Relaxed structures from a DFT study of these cases:
- P in place of one Mo atom 0.1 Å below the Mo/Si-terminated tetragonal MoSi2(110) surface
- P in place of one Mo atom 2.3 Å below the Mo/Si-terminated tetragonal MoSi2(110) surface
- P in place of one Mo atom 4.6 Å below the Mo/Si-terminated tetragonal MoSi2(110) surface

They can include metastable forms, forms that only their symmetry keeps from distorting, and reference structures, such as a clean host or a free molecule. Many lattices were held, and may come from another functional. Learned potentials proposed many of the starting structures, and made any amorphous part.

A slab (17 Mo, 1 P and 36 Si atoms), relaxed in rev-vdW-DF2 with the first 18 atoms held:
54
Lattice="7.8727 0 0 -3.9298 6.8142 0 0 0 24.9" pbc="T T F"
Si -0.647 1.121 5.5
Mo 1.969 1.136 5.5
Si 4.585 1.15 5.5
Mo -1.965 3.407 5.5
Si 0.651 3.421 5.5
Si 3.292 3.393 5.5
Si -3.283 5.693 5.5
Si -0.642 5.664 5.5
Mo 1.974 5.678 5.5
Mo 0 0 7.773
Si 2.616 0.014 7.773
Si -1.318 2.286 7.773
Si 1.322 2.257 7.773
Mo 3.938 2.271 7.773
Si -2.612 4.529 7.773
Mo 0.004 4.543 7.773
Si 2.62 4.557 7.773
Si 1.327 6.8 7.773
Si -0.647 1.123 10.046
Mo 1.964 1.133 10.034
Mo -1.96 3.41 10.034
Si 3.289 3.398 10.045
Si -0.644 5.666 10.046
Mo 1.974 5.678 10.043
Si 4.587 1.147 10.052
Si 0.652 3.42 10.051
Si -3.282 5.691 10.051
Mo 0.004 0.001 12.317
Si 2.63 0.01 12.311
Si 1.325 2.268 12.312
Mo 3.94 2.269 12.287
Si 6.551 2.272 12.311
Mo 0.002 4.54 12.317
Si 5.251 4.532 12.312
Si 1.328 6.798 12.339
Si 2.625 4.55 12.358
Mo 1.991 1.148 14.536
Mo 5.887 3.394 14.536
Si 7.215 1.133 14.634
Si 4.575 1.169 14.575
Si 0.635 3.419 14.588
Si -3.273 5.705 14.588
Si -0.647 5.679 14.634
Mo 1.979 5.669 14.634
Si 3.311 3.359 14.659
Mo 0.072 0.036 16.762
Si 1.162 2.262 16.782
Mo -0.062 4.499 16.762
Si -2.535 4.671 16.782
Si 2.707 0.171 16.871
Si 6.374 2.286 16.872
Si 2.723 4.38 16.926
Si 1.548 6.416 17.105
P 4.503 1.294 18.083

A slab (17 Mo, 1 P and 36 Si atoms), relaxed in rev-vdW-DF2 with the first 18 atoms held:
54
Lattice="7.8727 0 0 -3.9298 6.8142 0 0 0 24.9" pbc="T T F"
Si -0.647 1.121 5.5
Mo 1.969 1.136 5.5
Si 4.585 1.15 5.5
Mo -1.965 3.407 5.5
Si 0.651 3.421 5.5
Si 3.292 3.393 5.5
Si -3.283 5.693 5.5
Si -0.642 5.664 5.5
Mo 1.974 5.678 5.5
Mo 0 0 7.773
Si 2.616 0.014 7.773
Si -1.318 2.286 7.773
Si 1.322 2.257 7.773
Mo 3.938 2.271 7.773
Si -2.612 4.529 7.773
Mo 0.004 4.543 7.773
Si 2.62 4.557 7.773
Si 1.327 6.8 7.773
Si -0.644 1.124 10.042
Mo 1.969 1.135 10.042
Si 4.585 1.149 10.042
Mo -1.966 3.407 10.04
Si 0.652 3.419 10.05
Si 3.29 3.394 10.043
Si -3.279 5.693 10.041
Si -0.644 5.666 10.049
Mo 1.975 5.68 10.047
Mo 0.016 0.007 12.313
Si 2.622 0.015 12.331
Si 1.332 2.257 12.331
Mo 3.934 2.27 12.31
Si 6.558 2.274 12.3
Mo -0.003 4.537 12.327
Si 5.253 4.537 12.303
Si 2.624 4.554 12.325
Si 1.323 6.806 12.313
Mo -1.953 3.405 14.542
Si -0.643 1.129 14.58
Si 4.611 1.165 14.587
Si 0.673 3.41 14.608
Si 3.315 3.424 14.593
Si -3.274 5.691 14.601
Si -0.637 5.652 14.62
Mo 1.97 5.703 14.551
Mo 2.001 1.138 14.651
Mo 0.046 4.489 16.743
Mo 3.855 6.807 16.727
Si 6.521 2.302 16.806
Si 2.608 4.552 16.811
P 3.399 1.688 16.864
Si 5.183 4.337 16.857
Si 1.353 6.633 16.931
Si 1.094 2.178 17
Si -1.541 6.502 16.971

A slab (17 Mo, 1 P and 36 Si atoms), relaxed in rev-vdW-DF2 with the first 18 atoms held:
54
Lattice="7.8727 0 0 -3.9298 6.8142 0 0 0 24.9" pbc="T T F"
Si -0.647 1.121 5.5
Mo 1.969 1.136 5.5
Si 4.585 1.15 5.5
Mo -1.965 3.407 5.5
Si 0.651 3.421 5.5
Si 3.292 3.393 5.5
Si -3.283 5.693 5.5
Si -0.642 5.664 5.5
Mo 1.974 5.678 5.5
Mo 0 0 7.773
Si 2.616 0.014 7.773
Si -1.318 2.286 7.773
Si 1.322 2.257 7.773
Mo 3.938 2.271 7.773
Si -2.612 4.529 7.773
Mo 0.004 4.543 7.773
Si 2.62 4.557 7.773
Si 1.327 6.8 7.773
Si -0.648 1.124 10.042
Mo 1.964 1.134 10.037
Si 4.586 1.149 10.048
Mo -1.961 3.409 10.035
Si 0.653 3.42 10.045
Si -3.282 5.692 10.042
Si -0.642 5.665 10.049
Mo 1.975 5.68 10.049
Si 3.29 3.394 10.052
Mo 0.005 0.006 12.317
Si 2.628 0.016 12.305
Si 1.327 2.27 12.313
Mo 3.937 2.274 12.3
Si 6.55 2.277 12.306
Mo -0.002 4.541 12.316
Si 2.62 4.548 12.345
Si 5.251 4.529 12.298
Si 1.319 6.81 12.346
Mo 5.895 3.401 14.549
Si 7.217 1.115 14.574
Mo 1.991 1.157 14.571
Si 0.636 3.414 14.637
Si 3.302 3.37 14.644
Si -3.278 5.693 14.565
Si -0.65 5.667 14.574
Mo 1.963 5.653 14.622
Si 4.573 1.172 14.684
Mo -3.897 6.79 16.711
Si 1.231 2.118 16.838
Si 6.554 2.26 16.814
Si -2.587 4.548 16.781
Mo -0.084 4.511 16.799
Si -1.37 6.725 16.794
Si 5.244 0.045 16.875
Si 2.617 4.774 16.973
P 1.655 3.514 18.481

A slab (17 Mo, 1 P and 36 Si atoms), relaxed in rev-vdW-DF2 with the first 18 atoms held:
54
Lattice="7.8727 0 0 -3.9298 6.8142 0 0 0 24.9" pbc="T T F"
Si -0.647 1.121 5.5
Mo 1.969 1.136 5.5
Si 4.585 1.15 5.5
Mo -1.965 3.407 5.5
Si 0.651 3.421 5.5
Si 3.292 3.393 5.5
Si -3.283 5.693 5.5
Si -0.642 5.664 5.5
Mo 1.974 5.678 5.5
Mo 0 0 7.773
Si 2.616 0.014 7.773
Si -1.318 2.286 7.773
Si 1.322 2.257 7.773
Mo 3.938 2.271 7.773
Si -2.612 4.529 7.773
Mo 0.004 4.543 7.773
Si 2.62 4.557 7.773
Si 1.327 6.8 7.773
Mo 1.978 1.136 10.036
Si 4.595 1.146 10.035
Mo -1.963 3.404 10.022
Si 0.649 3.411 10.035
Si 3.302 3.402 10.044
Si -0.655 5.66 10.044
Mo 1.969 5.671 10.036
Si -0.649 1.125 10.064
Si -3.277 5.683 10.088
Mo -0.014 0.025 12.329
Si -1.336 2.317 12.324
Si 1.314 2.268 12.308
Mo 3.937 2.261 12.293
Mo 0.014 4.539 12.293
Si 2.639 4.552 12.303
Si -1.318 6.81 12.303
Si 1.322 6.813 12.308
Si -2.584 4.481 12.493
Mo 1.938 1.128 14.533
Mo 1.996 5.702 14.533
Si 4.497 1.064 14.56
Si 3.33 3.371 14.568
Si 0.769 3.454 14.56
Si -0.643 5.621 14.568
Si -3.263 5.657 14.634
Si -0.598 1.037 14.688
P -1.726 2.992 15.64
Mo 4 2.251 16.709
Mo -0.009 4.479 16.709
Mo -3.876 6.722 16.834
Si 1.376 2.21 16.909
Si 2.616 4.514 16.904
Si 1.341 6.73 16.909
Si -1.274 6.81 16.904
Si -2.637 4.572 17.331
Si -1.19 2.066 17.658

A slab (17 Mo, 1 P and 36 Si atoms), relaxed in rev-vdW-DF2 with the first 18 atoms held:
54
Lattice="7.8727 0 0 -3.9298 6.8142 0 0 0 24.9" pbc="T T F"
Si -0.647 1.121 5.5
Mo 1.969 1.136 5.5
Si 4.585 1.15 5.5
Mo -1.965 3.407 5.5
Si 0.651 3.421 5.5
Si 3.292 3.393 5.5
Si -3.283 5.693 5.5
Si -0.642 5.664 5.5
Mo 1.974 5.678 5.5
Mo 0 0 7.773
Si 2.616 0.014 7.773
Si -1.318 2.286 7.773
Si 1.322 2.257 7.773
Mo 3.938 2.271 7.773
Si -2.612 4.529 7.773
Mo 0.004 4.543 7.773
Si 2.62 4.557 7.773
Si 1.327 6.8 7.773
Mo 1.978 1.142 10.03
Si 4.598 1.153 10.045
Mo -1.965 3.409 10.026
Si 0.645 3.411 10.037
Si 3.298 3.404 10.041
Si -0.654 5.666 10.035
Mo 1.964 5.674 10.031
Si -0.653 1.132 10.078
Si 4.594 5.683 10.072
Si 2.621 0.004 12.295
Si 5.253 0.002 12.304
Si 1.314 2.267 12.295
Mo 3.929 2.271 12.3
Si 2.632 4.545 12.305
Mo 0.018 4.553 12.28
Mo 3.942 6.813 12.289
Si -1.334 2.316 12.448
Si -2.592 4.504 12.411
Mo 1.939 1.102 14.536
Si 0.56 3.419 14.544
Si -0.602 5.693 14.535
Si 7.221 1.099 14.585
Si 4.625 1.232 14.591
Si 3.249 3.362 14.588
Mo 2.01 5.674 14.557
Si 4.584 5.692 14.605
P -2.519 4.408 16.583
Mo -0.104 4.519 16.645
Mo 3.932 2.332 16.751
Mo 3.95 6.764 16.786
Si 2.619 0.05 16.851
Si 1.274 2.203 16.852
Si 6.565 2.191 16.888
Si 2.36 4.493 16.888
Si 1.242 6.774 16.868
Si 4.078 4.641 18.433

A slab (17 Mo, 1 P and 36 Si atoms), relaxed in rev-vdW-DF2 with the first 18 atoms held:
54
Lattice="7.8727 0 0 -3.9298 6.8142 0 0 0 24.9" pbc="T T F"
Si -0.647 1.121 5.5
Mo 1.969 1.136 5.5
Si 4.585 1.15 5.5
Mo -1.965 3.407 5.5
Si 0.651 3.421 5.5
Si 3.292 3.393 5.5
Si -3.283 5.693 5.5
Si -0.642 5.664 5.5
Mo 1.974 5.678 5.5
Mo 0 0 7.773
Si 2.616 0.014 7.773
Si -1.318 2.286 7.773
Si 1.322 2.257 7.773
Mo 3.938 2.271 7.773
Si -2.612 4.529 7.773
Mo 0.004 4.543 7.773
Si 2.62 4.557 7.773
Si 1.327 6.8 7.773
Mo 1.965 1.124 10.036
Si 7.215 1.123 10.043
Si 4.567 1.182 10.019
Mo -1.953 3.405 10.036
Si 0.667 3.419 10.035
Si -0.638 5.675 10.043
Si 4.583 5.678 10.034
Si 3.311 3.359 10.13
Mo 1.956 5.708 10.067
Si 1.363 2.229 12.302
Si -1.189 2.3 12.288
Mo 0.029 4.539 12.318
Si 2.648 4.508 12.317
Si 5.264 4.478 12.301
Si -1.391 6.722 12.288
Mo 3.933 6.791 12.318
Si 1.398 6.676 12.425
P 4.141 1.915 13.002
Mo 2.062 1.089 14.545
Mo 5.9 3.303 14.544
Si 0.686 3.339 14.638
Si -3.231 5.621 14.637
Mo 2.036 5.568 14.648
Si -0.571 1.054 14.659
Si -0.623 5.565 14.66
Si 4.714 0.927 14.949
Si 3.308 3.365 14.874
Mo 0.014 4.422 16.773
Mo -3.83 6.745 16.772
Mo 3.995 2.173 16.884
Si 1.376 2.149 16.969
Si 6.599 2.205 16.984
Si -2.545 4.427 16.969
Si -1.267 6.75 16.985
Si 2.657 4.494 17.054
Si 1.429 6.623 17.107
